Relaxed structures from a DFT study of N on O's site in amorphous In-Zn oxide (In:Zn = 2:1)

They can include metastable forms and reference structures, such as a clean host or a free molecule. Learned potentials proposed many of the starting structures, and made any amorphous part.

A periodic cell (In48NO95Zn24, charge +1), relaxed in r2SCAN:
168
Lattice="13.0218 0 0 0 13.0218 0 0 0 13.0218" pbc="T T T"
O 3.696 4.769 0.191
In 0.039 7.665 0.253
O 2.593 1.126 0.395
O 2.224 7.72 0.399
O 10.943 8.083 0.512
O 2.524 11.113 0.554
O 5.06 1.998 0.735
Zn 10.233 6.256 0.735
Zn 12.866 4.711 0.82
Zn 3.18 9.384 0.939
O 0.263 12.889 0.946
In 6.969 2.719 0.983
In 5.727 5.855 1.013
Zn 7.15 8.757 0.962
O 10.902 4.245 1.079
O 6.419 12.303 1.139
In 3.178 3.019 1.172
O 0.966 3.247 1.232
O 5.139 9.41 1.256
O 7.556 6.912 1.404
O 10.082 0.123 1.473
O 11.5 10.443 1.502
In 8.427 11.783 1.506
O 0.342 6.365 1.917
In 2.236 12.639 1.93
O 8.453 9.786 2.124
In 2.366 6.845 2.371
In 10.509 8.849 2.433
In 11.985 12.181 2.394
O 6.152 4.278 2.499
O 4.435 6.638 2.611
O 7.639 1.833 2.735
O 10.441 6.457 2.692
O 2.646 8.954 2.909
O 3.023 3.945 3.009
In 10.493 4.299 3.14
In 5.774 12.614 3.14
O 3.731 0.093 3.222
Zn 9.422 0.956 3.164
In 4.824 8.778 3.282
In 8.331 6.759 3.403
O 0.943 11.716 3.363
O 12.296 8.696 3.669
O 8.008 12.288 3.679
O 1.02 1.491 3.835
In 4.633 4.853 3.852
In 12.579 6.627 3.912
O 6.742 8.03 3.95
O 5.694 10.624 3.879
O 10.403 2.438 4.045
In 1.255 3.565 3.964
O 8.636 4.809 4.004
O 11.15 12.985 4.029
O 12.386 4.526 4.101
In 1.061 9.819 4.147
In 7.269 3.282 4.188
O 9.448 8.411 4.215
O 1.709 6.385 4.285
In 7.89 10.039 4.264
Zn 12.228 1.531 4.459
Zn 2.308 0.127 4.677
O 5.393 3.382 5.309
O 5.721 12.936 5.304
Zn 7.698 0.106 5.512
O 4.733 6.092 5.506
O 4.331 8.752 5.454
O 9.606 10.666 5.504
In 11.08 8.921 5.579
O 8.029 2.085 5.733
Zn 11.091 11.922 5.65
O 11.626 6.76 5.839
O 12.462 10.539 5.776
In 4.799 10.88 5.828
Zn 4.915 1.55 5.944
O 1.546 4.192 5.921
In 2.798 7.24 5.853
O 1.381 8.737 5.903
O 2.723 11.493 5.922
In 6.204 7.752 5.971
O 3.017 1.253 6.152
In 10.117 2.421 6.215
O 12.318 2.494 6.23
O 6.908 9.81 6.28
In 12.556 4.722 6.505
O 7.877 6.62 6.524
O 10.757 0.41 6.768
Zn 9.831 6.513 6.824
Zn 2.014 2.681 6.948
O 10.437 4.467 6.92
In 4.78 4.742 7.088
In 1.103 10.391 7.173
O 8.054 12.516 7.313
O 9.962 8.579 7.363
In 8.648 10.401 7.377
Zn 2.74 12.841 7.448
Zn 12.666 1.016 7.456
Zn 7.33 2.688 7.549
O 3.111 6.183 7.681
O 5.861 1.423 7.821
O 0.818 12.47 7.821
O 4.887 11.118 7.997
O 3.586 3.386 8.084
O 6.547 4.399 8.113
O 5.623 7.593 8.073
O 9.138 2.29 8.222
O 0.308 5.175 8.393
In 7.325 6.316 8.539
In 9.734 0.175 8.606
O 1.149 2.164 8.62
O 2.459 9.436 8.647
Zn 5.844 9.444 8.601
In 6.377 12.523 8.563
In 9.763 4.18 8.92
O 9.449 6.251 8.945
O 12.742 10.192 8.864
O 10.009 11.035 8.904
Zn 4.591 2.024 9.066
In 2.231 4.647 9.145
In 3.626 7.611 9.104
In 10.964 9.122 9.081
O 7.271 10.554 9.147
O 3.557 0.103 9.184
O 11.681 0.842 9.281
In 12.871 12.167 9.742
In 3.605 11.018 9.893
Zn 2.317 1.333 10.021
O 12.2 7.702 9.968
In 12.694 2.495 10.168
In 0.904 8.991 10.17
O 4.649 9.101 10.233
O 11.269 4.055 10.336
O 3.931 5.348 10.305
In 12.703 5.72 10.326
O 7.221 0.427 10.4
O 8.425 3.826 10.517
O 7.317 6.961 10.544
O 1.966 7.192 10.455
N 8.689 12.956 10.504
O 1.616 11.116 10.626
O 1.07 4.009 10.816
Zn 9.379 7.153 10.767
Zn 7.834 2.122 10.873
O 4.129 2.219 10.918
O 9.801 9.048 10.897
In 8.418 10.74 10.85
O 0.848 0.834 11.116
Zn 6.045 8.247 11.358
Zn 7.568 5.304 11.536
Zn 4.676 4.007 11.564
O 4.728 11.84 11.567
O 11.819 11.824 11.615
In 3.17 6.437 12.011
O 9.431 5.734 12.129
O 11.508 1.971 12.155
In 10.132 3.671 12.193
O 0.077 9.415 12.174
O 7.038 9.698 12.214
In 10.14 0.308 12.315
In 4.411 0.654 12.352
O 12.55 5.907 12.373
O 5.067 7.098 12.52
In 10.982 9.972 12.482
In 0.779 11.41 12.506
O 6.386 4.29 12.616
O 8.617 2.159 12.718
O 9.329 11.314 12.672
In 0.457 1.696 13.003
Zn 5.624 10.875 13.009

A periodic cell (In48NO95Zn24, charge +1), relaxed in HSE06:
168
Lattice="13.0218 0 0 0 13.0218 0 0 0 13.0218" pbc="T T T"
O 3.674 4.775 0.204
In 0.052 7.657 0.241
O 2.58 1.117 0.429
O 2.224 7.716 0.406
O 10.964 8.081 0.513
O 2.496 11.095 0.564
O 5.04 2.022 0.704
Zn 10.268 6.247 0.713
Zn 12.866 4.717 0.825
O 0.252 12.869 0.942
In 6.943 2.731 0.987
In 5.715 5.86 1.021
Zn 7.136 8.772 0.973
Zn 3.188 9.381 0.958
O 10.903 4.24 1.076
In 3.152 3.026 1.176
O 0.963 3.237 1.185
O 6.435 12.287 1.169
O 5.141 9.427 1.283
O 7.526 6.92 1.412
O 10.075 0.108 1.454
O 11.464 10.437 1.51
In 8.438 11.771 1.514
O 0.349 6.378 1.914
In 2.219 12.61 1.935
O 8.455 9.784 2.135
In 2.361 6.868 2.379
In 10.515 8.828 2.432
In 11.982 12.16 2.39
O 6.135 4.287 2.506
O 4.418 6.63 2.617
O 7.671 1.889 2.719
O 10.433 6.454 2.675
O 2.656 8.953 2.927
O 3.016 3.906 3.032
Zn 9.437 0.99 3.122
In 10.493 4.307 3.137
In 5.765 12.556 3.15
O 3.728 0.045 3.205
In 4.831 8.765 3.296
O 0.918 11.676 3.333
In 8.329 6.764 3.38
O 12.297 8.677 3.673
O 7.996 12.28 3.673
In 4.619 4.844 3.85
O 1.024 1.493 3.856
In 12.591 6.616 3.913
O 5.694 10.6 3.913
O 10.406 2.454 4.045
In 1.254 3.555 3.992
O 8.634 4.823 3.982
O 6.745 8.02 3.963
O 11.156 12.986 4.008
O 12.396 4.524 4.063
In 1.048 9.807 4.146
In 7.276 3.299 4.184
O 9.453 8.4 4.201
O 1.712 6.41 4.288
In 7.896 10.027 4.268
Zn 12.222 1.53 4.464
Zn 2.359 0.16 4.68
O 5.407 3.39 5.303
O 5.716 12.935 5.292
Zn 7.694 0.115 5.496
O 4.72 6.08 5.502
O 4.346 8.745 5.466
O 9.607 10.642 5.495
In 11.077 8.905 5.571
Zn 11.08 11.915 5.63
O 8.036 2.099 5.722
O 11.633 6.743 5.827
In 2.806 7.252 5.849
O 12.453 10.516 5.776
In 4.793 10.875 5.841
Zn 4.932 1.554 5.944
O 1.517 4.202 5.929
O 1.416 8.767 5.903
O 2.74 11.512 5.927
In 6.212 7.752 5.979
O 3.031 1.281 6.168
In 10.119 2.419 6.215
O 12.304 2.502 6.23
O 6.93 9.798 6.287
In 12.546 4.724 6.522
O 7.87 6.629 6.548
O 10.766 0.409 6.762
Zn 9.828 6.508 6.843
O 10.442 4.46 6.94
Zn 2.012 2.704 6.968
In 4.775 4.75 7.084
In 1.094 10.401 7.169
O 8.076 12.51 7.295
O 9.994 8.572 7.364
In 8.668 10.393 7.368
Zn 2.722 12.854 7.446
Zn 12.656 1.019 7.469
Zn 7.332 2.691 7.542
O 3.125 6.225 7.687
O 5.871 1.417 7.837
O 0.808 12.454 7.821
O 4.913 11.148 7.997
O 3.571 3.423 8.097
O 6.535 4.41 8.096
O 5.63 7.611 8.077
O 9.145 2.285 8.21
O 0.316 5.206 8.389
In 7.312 6.312 8.542
In 6.419 12.52 8.541
In 9.75 0.161 8.597
O 1.117 2.141 8.606
O 2.462 9.482 8.648
Zn 5.863 9.469 8.594
In 9.754 4.164 8.928
O 12.751 10.19 8.875
O 10.026 11.023 8.873
Zn 4.564 2.018 9.046
O 9.43 6.227 8.951
In 3.627 7.677 9.08
In 10.982 9.122 9.08
O 7.303 10.56 9.142
O 3.529 0.108 9.187
In 2.237 4.709 9.154
O 11.684 0.822 9.296
In 12.882 12.162 9.746
O 12.224 7.695 9.949
In 3.606 11.044 9.898
Zn 2.298 1.355 10.02
In 12.69 2.488 10.168
In 0.909 8.998 10.169
O 4.663 9.137 10.217
O 11.259 4.035 10.337
O 3.914 5.34 10.335
In 12.671 5.705 10.315
O 7.278 0.395 10.375
O 8.419 3.802 10.511
O 7.306 6.945 10.542
O 2.027 7.255 10.458
N 8.714 12.94 10.492
O 1.615 11.125 10.638
O 1.051 4.021 10.772
Zn 9.356 7.148 10.763
In 8.433 10.73 10.848
Zn 7.854 2.092 10.903
O 4.107 2.213 10.91
O 9.816 9.046 10.889
O 0.836 0.859 11.124
Zn 6.04 8.246 11.354
Zn 7.574 5.28 11.535
Zn 4.647 3.997 11.59
O 11.825 11.808 11.617
O 4.697 11.865 11.592
In 3.187 6.453 12.015
O 9.436 5.715 12.123
O 11.489 1.953 12.163
In 10.124 3.652 12.203
O 0.071 9.404 12.172
O 7.036 9.704 12.207
In 10.152 0.278 12.303
In 4.36 0.672 12.353
O 12.566 5.911 12.36
O 5.065 7.113 12.539
In 10.982 9.962 12.489
In 0.772 11.386 12.51
O 6.373 4.305 12.631
O 8.599 2.175 12.736
O 9.33 11.299 12.669
In 0.437 1.671 13.013
Zn 5.638 10.892 13.006

A periodic cell (In48NO95Zn24, net moment 1 μB), relaxed in r2SCAN:
168
Lattice="13.0218 0 0 0 13.0218 0 0 0 13.0218" pbc="T T T"
O 3.691 4.769 0.164
O 2.664 1.077 0.289
In 0.026 7.603 0.259
O 2.208 7.673 0.399
O 10.924 8.034 0.513
O 5.1 1.974 0.578
O 2.489 10.972 0.584
Zn 10.157 6.22 0.722
Zn 12.857 4.649 0.77
In 6.98 2.695 0.933
Zn 3.24 9.284 0.924
O 0.322 12.845 0.909
O 10.883 4.233 1.048
In 5.761 5.86 0.972
Zn 7.189 8.758 0.95
In 3.221 2.964 1.084
O 6.478 12.257 1.131
O 0.998 3.213 1.168
O 5.179 9.389 1.268
O 7.597 6.906 1.4
O 10.151 0.076 1.475
O 11.587 10.404 1.48
In 8.473 11.764 1.499
In 2.343 12.61 1.824
O 0.342 6.301 1.912
O 8.497 9.769 2.128
O 6.167 4.251 2.446
In 2.38 6.78 2.354
In 10.541 8.836 2.43
In 12.064 12.156 2.386
O 4.461 6.62 2.583
O 7.6 1.766 2.705
O 10.438 6.438 2.686
O 3.037 3.93 2.927
O 2.672 8.889 2.91
In 10.501 4.275 3.113
In 5.821 12.613 3.112
O 3.767 0.084 3.181
Zn 9.419 0.906 3.158
In 4.847 8.761 3.283
O 1.036 11.714 3.346
In 8.354 6.748 3.417
O 12.322 8.674 3.662
O 8.059 12.277 3.692
O 1.014 1.487 3.787
In 4.644 4.83 3.801
In 1.275 3.55 3.907
In 12.587 6.606 3.912
O 6.77 8.021 3.949
O 5.73 10.612 3.869
O 10.402 2.403 4.002
O 8.637 4.777 3.976
O 11.194 12.944 4.015
In 7.266 3.245 4.134
O 12.387 4.504 4.092
In 1.097 9.798 4.117
O 9.476 8.416 4.22
O 1.719 6.351 4.274
In 7.912 10.037 4.269
Zn 12.235 1.52 4.423
Zn 2.286 0.069 4.609
O 5.385 3.362 5.245
O 5.731 12.921 5.258
O 4.348 8.742 5.442
O 4.751 6.072 5.466
Zn 7.681 0.092 5.555
In 11.078 8.908 5.6
O 9.587 10.672 5.554
Zn 11.094 11.907 5.643
O 8.039 2.067 5.682
O 11.616 6.758 5.835
In 2.814 7.232 5.828
O 12.463 10.521 5.76
In 4.826 10.882 5.821
Zn 4.884 1.525 5.893
O 1.56 4.151 5.876
O 1.388 8.722 5.88
O 2.74 11.46 5.907
In 6.213 7.742 5.964
O 2.991 1.201 6.089
In 10.119 2.41 6.177
O 12.305 2.465 6.196
O 6.907 9.805 6.287
In 12.571 4.674 6.489
O 7.891 6.603 6.498
O 10.739 0.389 6.755
Zn 9.843 6.484 6.839
Zn 2.055 2.652 6.909
O 10.452 4.447 6.923
In 4.78 4.699 7.032
In 1.114 10.381 7.152
Zn 12.675 0.996 7.434
O 9.93 8.592 7.383
In 8.597 10.44 7.414
O 7.989 12.551 7.395
Zn 2.782 12.822 7.436
Zn 7.313 2.654 7.495
O 3.134 6.17 7.642
O 5.805 1.447 7.686
O 0.842 12.454 7.805
O 4.887 11.128 7.985
O 9.128 2.27 8.147
O 3.611 3.358 8.07
O 6.544 4.378 8.085
O 5.644 7.613 8.058
O 0.338 5.189 8.346
O 1.115 2.17 8.546
In 7.309 6.302 8.508
In 9.727 0.202 8.603
O 2.451 9.405 8.626
Zn 5.836 9.471 8.604
In 6.283 12.611 8.683
O 12.717 10.203 8.843
In 9.731 4.125 8.924
O 9.42 6.198 8.937
O 9.94 11.061 8.97
In 2.255 4.63 9.108
In 3.642 7.568 9.1
In 10.943 9.138 9.087
O 3.556 0.068 9.196
Zn 4.78 2.095 9.155
O 7.22 10.623 9.207
O 11.686 0.819 9.256
In 12.928 12.177 9.749
Zn 2.338 1.4 9.93
O 12.182 7.677 9.9
In 3.587 10.987 9.895
In 12.699 2.486 10.14
In 0.884 8.956 10.122
O 4.646 9.066 10.219
O 11.274 4.035 10.303
O 3.955 5.411 10.254
In 12.707 5.704 10.284
O 6.237 0.935 10.397
O 1.945 7.167 10.433
O 8.46 3.608 10.535
O 7.291 6.887 10.534
N 8.902 0.041 10.621
O 1.601 11.049 10.635
O 1.077 4.013 10.76
Zn 9.342 7.127 10.757
Zn 7.894 1.779 10.887
O 3.885 2.378 10.858
O 9.771 9.023 10.881
In 8.429 10.807 10.859
O 0.86 0.825 11.017
Zn 6.059 8.224 11.347
Zn 7.6 5.158 11.422
Zn 4.675 4.051 11.534
O 4.641 11.754 11.608
O 11.864 11.766 11.619
In 4.61 0.729 12.021
In 3.155 6.43 11.991
O 9.421 5.677 12.084
O 0.048 9.32 12.136
O 11.58 1.964 12.155
In 10.116 3.595 12.164
O 7.048 9.684 12.203
In 10.298 0.24 12.331
O 12.564 5.868 12.336
O 5.034 7.132 12.53
In 10.98 9.902 12.468
In 0.775 11.283 12.531
O 6.375 4.308 12.582
O 9.366 11.251 12.685
O 8.634 2.096 12.76
In 0.556 1.637 12.938
Zn 5.621 10.863 13.008

A periodic cell (In48NO95Zn24, net moment 1 μB), relaxed in HSE06:
168
Lattice="13.0218 0 0 0 13.0218 0 0 0 13.0218" pbc="T T T"
O 3.672 4.77 0.165
In 0.046 7.603 0.243
O 2.655 1.078 0.313
O 2.214 7.676 0.406
O 5.096 1.991 0.544
O 10.953 8.04 0.518
O 2.457 10.967 0.596
Zn 10.228 6.21 0.696
Zn 12.864 4.658 0.772
In 6.965 2.711 0.93
Zn 3.238 9.297 0.948
O 0.309 12.834 0.907
O 10.89 4.226 1.045
In 5.747 5.862 0.982
Zn 7.174 8.771 0.963
In 3.207 2.966 1.079
O 1.001 3.21 1.127
O 6.488 12.238 1.159
O 5.173 9.403 1.296
O 7.556 6.917 1.411
O 10.141 0.064 1.46
O 11.553 10.406 1.496
In 8.48 11.752 1.508
In 2.329 12.601 1.82
O 0.351 6.321 1.907
O 8.498 9.768 2.142
In 2.372 6.811 2.365
In 10.551 8.82 2.432
In 12.068 12.142 2.388
O 6.147 4.26 2.451
O 4.44 6.61 2.589
O 7.654 1.84 2.682
O 10.436 6.436 2.671
O 3.038 3.878 2.947
O 2.682 8.895 2.929
Zn 9.429 0.939 3.121
In 10.502 4.283 3.107
In 5.804 12.542 3.123
O 3.764 0.03 3.168
In 4.856 8.742 3.297
O 1.023 11.69 3.334
In 8.355 6.753 3.386
O 12.327 8.659 3.665
O 8.04 12.278 3.682
O 1.011 1.487 3.796
In 4.628 4.819 3.798
In 1.276 3.535 3.924
In 12.597 6.597 3.91
O 5.733 10.579 3.906
O 10.409 2.421 4.004
O 8.637 4.793 3.953
O 6.776 8.009 3.966
O 11.198 12.945 3.996
In 7.274 3.266 4.127
O 12.399 4.503 4.056
In 1.087 9.791 4.118
O 9.484 8.407 4.207
O 1.721 6.376 4.277
In 7.916 10.024 4.275
Zn 12.228 1.522 4.427
Zn 2.313 0.077 4.608
O 5.399 3.368 5.238
O 5.72 12.911 5.248
Zn 7.669 0.103 5.545
O 4.736 6.058 5.462
O 4.362 8.73 5.453
O 9.576 10.653 5.547
In 11.074 8.892 5.594
Zn 11.078 11.897 5.62
O 8.044 2.083 5.67
O 11.621 6.743 5.822
In 2.82 7.242 5.827
O 12.448 10.498 5.767
In 4.821 10.871 5.84
Zn 4.889 1.525 5.887
O 1.531 4.153 5.875
O 1.419 8.749 5.88
O 2.753 11.466 5.919
In 6.22 7.738 5.975
O 2.993 1.217 6.094
In 10.119 2.409 6.176
O 12.291 2.469 6.2
O 6.92 9.793 6.302
In 12.564 4.672 6.499
O 7.884 6.609 6.524
O 10.741 0.388 6.744
Zn 2.047 2.666 6.922
O 10.458 4.437 6.936
Zn 9.84 6.48 6.853
In 4.776 4.705 7.027
In 1.104 10.386 7.154
Zn 12.659 0.994 7.445
O 9.96 8.591 7.385
In 8.609 10.436 7.409
O 7.997 12.547 7.387
Zn 2.763 12.831 7.434
Zn 7.312 2.662 7.482
O 3.142 6.207 7.647
O 5.811 1.442 7.687
O 0.829 12.438 7.806
O 4.905 11.15 7.991
O 9.13 2.267 8.142
O 3.592 3.391 8.07
O 6.531 4.389 8.07
O 5.65 7.621 8.064
O 0.344 5.207 8.34
O 1.091 2.148 8.54
In 7.299 6.296 8.514
In 9.732 0.193 8.584
O 2.449 9.437 8.632
Zn 5.85 9.487 8.6
In 6.31 12.611 8.677
In 9.733 4.114 8.927
O 9.407 6.177 8.938
O 12.722 10.202 8.857
O 9.947 11.054 8.948
Zn 4.75 2.074 9.128
In 2.258 4.678 9.11
In 3.641 7.611 9.09
In 10.958 9.139 9.085
O 3.532 0.07 9.199
O 7.244 10.629 9.21
O 11.679 0.802 9.269
In 12.93 12.175 9.751
Zn 2.321 1.411 9.937
O 12.204 7.672 9.885
In 3.585 11.005 9.902
In 12.696 2.478 10.138
In 0.887 8.965 10.124
O 4.655 9.089 10.206
O 11.274 4.019 10.301
O 3.938 5.415 10.27
In 12.687 5.692 10.274
O 6.26 0.883 10.401
O 1.991 7.222 10.446
O 8.466 3.611 10.526
O 7.292 6.879 10.53
N 8.939 0.009 10.622
O 1.597 11.059 10.64
O 1.063 4.021 10.721
Zn 9.333 7.121 10.75
O 3.896 2.366 10.846
Zn 7.885 1.789 10.892
O 9.795 9.021 10.878
In 8.446 10.784 10.858
O 0.844 0.841 11.025
Zn 6.054 8.22 11.344
Zn 7.612 5.152 11.435
Zn 4.654 4.049 11.547
O 4.605 11.765 11.631
O 11.867 11.76 11.625
In 4.619 0.736 12.004
In 3.171 6.446 11.997
O 9.435 5.667 12.082
O 0.044 9.323 12.138
O 11.567 1.952 12.162
In 10.11 3.58 12.167
O 7.046 9.685 12.2
In 10.312 0.223 12.336
O 12.577 5.879 12.325
O 5.036 7.136 12.543
In 10.983 9.901 12.481
In 0.772 11.279 12.526
O 6.367 4.325 12.593
O 9.365 11.237 12.684
O 8.613 2.119 12.754
In 0.547 1.622 12.947
Zn 5.63 10.871 13.005

A periodic cell (In48NO95Zn24, charge -1), relaxed in r2SCAN:
168
Lattice="13.0218 0 0 0 13.0218 0 0 0 13.0218" pbc="T T T"
O 3.658 4.8 0.175
O 2.648 1.076 0.296
In 0.039 7.602 0.264
O 2.213 7.687 0.401
O 10.935 8.024 0.516
O 5.069 1.988 0.568
O 2.484 10.965 0.595
Zn 10.192 6.204 0.706
Zn 12.86 4.645 0.754
Zn 7.205 8.781 0.934
Zn 3.262 9.289 0.917
O 0.321 12.836 0.911
In 6.934 2.716 0.962
O 10.896 4.228 1.044
In 5.756 5.89 0.964
In 3.205 2.975 1.07
O 6.501 12.262 1.13
O 0.991 3.209 1.174
O 5.191 9.407 1.268
O 7.589 6.928 1.395
O 10.157 0.084 1.464
O 11.625 10.389 1.472
In 8.49 11.766 1.478
In 2.352 12.61 1.826
O 0.357 6.293 1.907
O 8.513 9.775 2.129
O 6.173 4.27 2.445
In 2.392 6.787 2.35
In 10.553 8.839 2.424
In 12.053 12.157 2.379
O 4.471 6.632 2.585
O 10.444 6.424 2.68
O 7.46 1.698 2.753
O 3.044 3.921 2.929
O 2.685 8.895 2.91
In 10.498 4.258 3.103
In 5.868 12.681 3.109
O 3.785 0.081 3.178
Zn 9.39 0.879 3.167
In 4.864 8.791 3.282
O 1.042 11.717 3.346
In 8.36 6.747 3.399
O 12.332 8.66 3.657
O 8.099 12.28 3.706
O 1.009 1.48 3.785
In 4.644 4.839 3.796
In 1.276 3.54 3.898
O 8.628 4.768 3.95
In 12.593 6.589 3.901
O 6.781 8.028 3.946
O 5.758 10.643 3.861
O 10.368 2.385 3.995
O 11.201 12.929 4.026
In 7.257 3.237 4.147
O 12.386 4.484 4.073
In 1.098 9.8 4.106
O 9.487 8.407 4.208
O 1.731 6.351 4.268
In 7.928 10.046 4.263
Zn 12.225 1.513 4.416
Zn 2.298 0.067 4.603
O 5.376 3.375 5.244
O 5.745 12.936 5.258
O 4.364 8.757 5.435
O 4.758 6.081 5.462
Zn 7.689 0.096 5.587
In 11.087 8.895 5.594
O 9.6 10.654 5.554
O 8.034 2.074 5.696
O 12.469 10.514 5.75
Zn 11.095 11.904 5.667
O 11.634 6.733 5.821
In 2.828 7.242 5.819
In 4.851 10.906 5.814
Zn 4.891 1.532 5.905
O 1.549 4.145 5.867
O 1.399 8.726 5.869
O 2.756 11.463 5.897
In 6.224 7.748 5.96
O 2.995 1.205 6.08
In 10.113 2.389 6.197
O 12.292 2.458 6.184
O 6.917 9.808 6.282
In 12.564 4.67 6.49
O 7.885 6.589 6.498
O 10.724 0.373 6.788
Zn 2.068 2.657 6.905
O 10.45 4.444 6.936
Zn 9.846 6.474 6.851
In 4.787 4.706 7.03
In 1.123 10.384 7.142
Zn 12.675 0.996 7.428
O 9.946 8.543 7.359
In 8.598 10.446 7.412
O 7.992 12.554 7.416
Zn 2.797 12.82 7.428
Zn 7.318 2.642 7.528
O 3.137 6.176 7.633
O 5.797 1.456 7.684
O 0.852 12.458 7.786
O 4.899 11.151 7.98
O 9.136 2.268 8.149
O 3.618 3.368 8.07
O 6.542 4.381 8.093
O 5.649 7.627 8.053
O 0.338 5.197 8.341
O 1.124 2.206 8.544
In 7.305 6.306 8.513
O 2.462 9.407 8.611
Zn 5.841 9.489 8.6
In 9.748 0.19 8.691
In 6.295 12.637 8.72
O 12.729 10.197 8.828
In 9.708 4.112 8.945
O 9.959 11.007 8.922
O 9.409 6.189 8.953
In 2.248 4.626 9.109
In 3.649 7.573 9.093
In 10.943 9.12 9.069
O 3.526 0.06 9.198
O 11.743 0.829 9.238
Zn 4.792 2.124 9.185
O 7.22 10.631 9.217
In 12.956 12.175 9.739
Zn 2.331 1.413 9.915
O 12.193 7.674 9.884
In 3.594 10.995 9.893
In 12.7 2.491 10.149
In 0.889 8.959 10.108
O 3.95 5.425 10.246
O 4.65 9.073 10.212
O 11.264 4.033 10.312
In 12.687 5.7 10.28
O 6.111 0.998 10.386
O 1.952 7.181 10.426
O 7.273 6.876 10.543
N 8.923 0.06 10.649
O 8.441 3.57 10.551
O 1.61 11.038 10.635
O 1.061 4.037 10.764
Zn 9.314 7.133 10.774
In 8.47 10.89 10.84
O 3.804 2.424 10.875
O 9.773 9.017 10.872
O 0.867 0.827 11.019
Zn 7.882 1.688 10.952
Zn 6.07 8.249 11.346
Zn 7.593 5.125 11.412
Zn 4.651 4.064 11.54
O 11.897 11.738 11.603
O 4.617 11.761 11.623
In 4.577 0.754 11.99
In 3.155 6.45 11.983
O 9.407 5.671 12.088
O 0.059 9.304 12.128
O 11.584 1.964 12.157
In 10.083 3.571 12.175
O 7.061 9.707 12.196
In 10.324 0.204 12.267
O 12.552 5.878 12.337
In 10.993 9.875 12.449
O 5.021 7.17 12.531
In 0.78 11.27 12.534
O 6.332 4.338 12.583
O 9.402 11.211 12.702
In 0.547 1.627 12.943
O 8.595 2.173 12.857
Zn 5.639 10.887 12.999
